Relaxed structures: In0.125Al0.5625Ga0.3125P/AlAs on GaAs(001)

Each layer is strained to the substrate's lattice, and an alloy is one quasirandom cell.

Bulk In0.125Al0.5625Ga0.3125P, strained in its (001) plane (9 Al, 5 Ga, 2 In and 16 P atoms), relaxed in r2SCAN+rVV10:
32
Lattice="7.9917 0 0 0 7.9917 0 0 0 10.7256" pbc="T T T"
Al 0.013 4.014 0.644
Al 3.983 4.014 0.646
In 0.019 7.976 0.645
Al 3.98 7.974 0.647
P 5.994 4.097 1.928
P 1.998 3.996 2.012
P 5.898 7.895 2.009
P 2.097 0 2.096
Al 2.013 2.011 3.379
In 5.978 2.017 3.375
Al 2.014 5.98 3.377
Ga 5.979 5.981 3.378
P 0 5.994 4.696
P 3.997 5.981 4.722
P 0.092 1.997 4.768
P 3.899 2.005 4.799
Ga 0.013 4.007 6.054
Al 3.983 4.006 6.057
Ga 0.012 7.98 6.059
Ga 3.982 7.977 6.065
P 5.984 3.995 7.349
P 5.994 0 7.377
P 2.01 4.007 7.375
P 1.996 7.982 7.404
Al 2.012 2.015 8.694
Ga 5.982 2.012 8.687
Al 2.01 5.979 8.688
Al 5.978 5.977 8.686
P 0.008 5.896 9.942
P 0 2.094 9.974
P 3.983 5.993 10.024
P 3.998 1.999 10.055

A superlattice of the two layers (38 Al, 24 As, 6 Ga, 4 In and 24 P atoms), relaxed in r2SCAN:
96
Lattice="7.9917 0 0 0 7.9917 0 0 0 33.1291" pbc="T T T"
In 0.025 7.971 0.644
Al 0.02 4.023 0.666
Al 3.977 4.021 0.666
Al 3.973 7.969 0.669
P 5.995 4.104 1.937
P 1.999 4.001 2.035
P 5.902 7.89 2.013
P 2.092 -0.001 2.113
Al 2.013 2.011 3.393
In 5.978 2.016 3.376
Al 2.014 5.984 3.395
Ga 5.98 5.984 3.39
P 0 5.996 4.705
P 3.998 5.983 4.733
P 0.091 1.998 4.774
P 3.902 2.007 4.805
Ga 0.012 4.008 6.058
Al 3.984 4.007 6.064
Ga 0.012 7.982 6.063
Ga 3.984 7.98 6.071
P 5.996 0.001 7.381
P 2.009 4.008 7.378
P 5.984 3.996 7.353
P 1.996 7.983 7.407
Al 2.012 2.015 8.694
Ga 5.984 2.012 8.688
Al 2.01 5.98 8.688
Al 5.981 5.979 8.686
P 0.009 5.899 9.942
P 0.002 2.092 9.973
P 3.984 5.994 10.02
P 3.999 1.997 10.05
Al 0.014 4.013 11.361
Al 3.984 4.012 11.359
In 0.021 7.977 11.374
Al 3.982 7.974 11.366
P 5.993 4.091 12.639
P 2.002 3.994 12.719
P 5.894 7.896 12.733
P 2.105 0.001 12.816
Al 2.019 2.017 14.092
In 5.974 2.022 14.097
Al 2.017 5.973 14.083
Ga 5.973 5.971 14.086
P 0.003 5.989 15.396
P 3.992 5.969 15.439
P 0.103 2 15.485
P 3.892 2.015 15.531
Al 0.019 7.971 16.75
Al 0.019 4.013 16.758
Al 3.977 4.012 16.802
Al 3.977 7.969 16.765
As 1.986 4.017 18.211
As 6.005 3.996 18.168
As 1.993 7.967 18.195
As 5.998 7.988 18.152
Al 1.994 1.993 19.588
Al 5.998 1.993 19.577
Al 1.993 5.996 19.629
Al 5.998 5.995 19.583
As 3.999 1.996 20.999
As 7.988 1.995 21.005
As 4.007 5.993 21.015
As 7.979 5.994 21.021
Al 3.999 0.002 22.423
Al 7.988 0.002 22.425
Al 3.999 3.991 22.424
Al 7.987 3.991 22.426
As 1.996 0 23.835
As 5.995 0.001 23.84
As 1.997 3.995 23.84
As 5.994 3.994 23.846
Al 1.994 1.994 25.253
Al 5.996 1.994 25.254
Al 1.994 5.997 25.255
Al 5.997 5.997 25.256
As 3.997 1.986 26.658
As 7.989 1.995 26.674
As 3.996 6.005 26.665
As 7.991 5.997 26.681
Al 3.998 0.004 28.094
Al 7.988 0.005 28.102
Al 3.999 3.991 28.051
Al 7.988 3.992 28.091
As 2.001 0.014 29.513
As 5.99 0.005 29.527
As 2.019 3.984 29.471
As 5.971 3.992 29.487
Al 2.021 2.018 30.93
Al 5.97 2.016 30.934
Al 2.018 5.977 30.878
Al 5.968 5.977 30.919
As 0.018 5.889 32.247
As 0.001 2.105 32.297
As 3.97 5.995 32.346
As 3.994 1.999 32.396
